Relaxed surfaces of SnPt4 (P4/m)

Miller indices refer to the conventional cell with roughly a = 8.9 Å, c = 4.0 Å. A slab's termination, or an adsorbate's site, needn't be the most stable one. Unless it was free, the lattice is the bulk crystal's, which may come from another functional.

A (120) slab (48 Pt and 12 Sn atoms), relaxed in PBEsol with the first 20 atoms held:
60
Lattice="3.9945 0 0 0 19.9268 0 0 0 24.2972" pbc="T T F"
Sn 0 4.016 11.141
Sn 0 19.911 11.125
Pt 1.997 2.002 11.158
Pt 1.997 6.001 11.153
Pt 0 7.971 11.156
Pt 1.997 9.94 11.16
Sn 0 11.925 11.172
Pt 1.997 13.939 11.155
Sn 0 15.957 11.187
Pt 1.997 17.934 11.156
Pt 1.997 0.002 13.139
Pt 0 1.993 13.149
Pt 0 5.98 13.13
Pt 1.997 7.967 13.126
Pt 0 9.945 13.147
Pt 1.997 11.956 13.149
Pt 1.997 3.984 13.158
Pt 0 13.967 13.151
Pt 1.997 15.945 13.172
Pt 0 17.932 13.168
Sn 0 3.876 7.026
Sn 0 16.066 7.003
Sn 0 7.952 7.099
Sn 0 11.958 7.067
Pt 1.997 1.918 7.287
Pt 1.997 5.896 7.266
Pt 1.997 9.995 7.283
Pt 1.997 14.008 7.255
Pt 1.997 17.994 7.284
Pt 0 19.919 7.257
Pt 0 2.012 9.174
Pt 1.997 3.975 9.181
Pt 0 5.996 9.162
Pt 1.997 7.963 9.172
Pt 0 9.946 9.193
Pt 1.997 11.979 9.174
Pt 0 13.968 9.16
Pt 1.997 15.943 9.172
Pt 0 17.894 9.167
Pt 1.997 19.922 9.22
Pt 1.997 1.96 15.107
Pt 1.997 5.987 15.094
Sn 0 7.977 15.146
Pt 1.997 9.979 15.096
Pt 1.997 13.99 15.094
Pt 0 15.938 15.128
Pt 1.997 17.887 15.109
Sn 0 3.985 15.183
Sn 0 11.995 15.185
Sn 0 19.87 15.217
Pt 0 1.967 17.027
Pt 1.997 3.982 17.014
Pt 0 5.994 17.015
Pt 1.997 7.984 17.007
Pt 0 9.986 17.011
Pt 1.997 11.98 17.037
Pt 0 14.001 17.018
Pt 1.997 15.929 16.992
Pt 0 17.855 17.038
Pt 1.997 19.891 17.057

A (130) slab (64 Pt and 16 Sn atoms), relaxed in PBEsol with the first 32 atoms held:
80
Lattice="3.9945 0 0 0 28.1807 0 0 0 25.289" pbc="T T F"
Pt 0 2.818 10.54
Pt 0 16.908 10.54
Pt 1.997 0.846 10.813
Pt 1.997 14.958 10.815
Sn 0 12.991 11.084
Pt 0 27.054 11.123
Pt 1.997 11 11.386
Pt 1.997 25.088 11.408
Sn 0 8.998 11.639
Pt 0 23.127 11.667
Pt 1.997 7.045 11.949
Pt 1.997 21.136 11.949
Pt 0 19.144 12.232
Sn 0 5.092 12.26
Pt 1.997 3.09 12.513
Pt 1.997 17.183 12.491
Sn 0 1.099 12.815
Pt 0 15.217 12.776
Pt 1.997 13.245 13.086
Pt 1.997 27.313 13.083
Pt 0 11.272 13.358
Pt 0 25.363 13.358
Pt 1.997 9.3 13.631
Pt 1.997 23.412 13.633
Pt 0 7.328 13.941
Sn 0 21.446 13.902
Pt 1.997 5.361 14.226
Pt 1.997 19.454 14.204
Pt 0 3.4 14.485
Sn 0 17.452 14.457
Pt 1.997 1.409 14.767
Pt 1.997 15.499 14.767
Sn 0 12.369 7.231
Pt 0 26.314 7.391
Pt 1.997 10.422 7.628
Pt 1.997 24.499 7.632
Pt 0 8.484 7.83
Pt 0 22.56 7.87
Sn 0 4.608 8.125
Pt 1.997 6.57 8.117
Pt 1.997 20.549 8.103
Pt 0 18.547 8.386
Sn 0 0.61 8.52
Pt 1.997 2.585 8.66
Pt 1.997 16.653 8.711
Pt 0 14.733 8.767
Pt 1.997 12.806 9.097
Pt 1.997 26.96 9.098
Pt 0 10.77 9.468
Sn 0 24.802 9.507
Pt 1.997 8.748 9.756
Pt 1.997 22.787 9.756
Sn 0 20.786 9.933
Pt 0 6.725 9.993
Pt 1.997 4.79 10.262
Pt 1.997 18.837 10.308
Sn 0 13.539 15.104
Pt 0 27.594 15.056
Pt 1.997 11.534 15.305
Pt 1.997 25.651 15.32
Pt 0 23.707 15.603
Sn 0 9.565 15.658
Pt 1.997 7.569 15.795
Pt 1.997 21.723 15.781
Pt 0 19.63 16.139
Pt 0 5.453 16.247
Pt 1.997 3.602 16.46
Pt 1.997 17.694 16.452
Pt 0 15.782 16.653
Sn 0 1.761 16.895
Pt 1.997 13.776 16.933
Pt 1.997 27.925 16.933
Pt 0 11.789 17.211
Sn 0 25.944 17.382
Pt 1.997 9.794 17.487
Pt 1.997 23.894 17.486
Pt 0 7.792 17.693
Pt 1.997 5.992 17.883
Pt 1.997 20.106 17.865
Sn 0 21.981 17.962
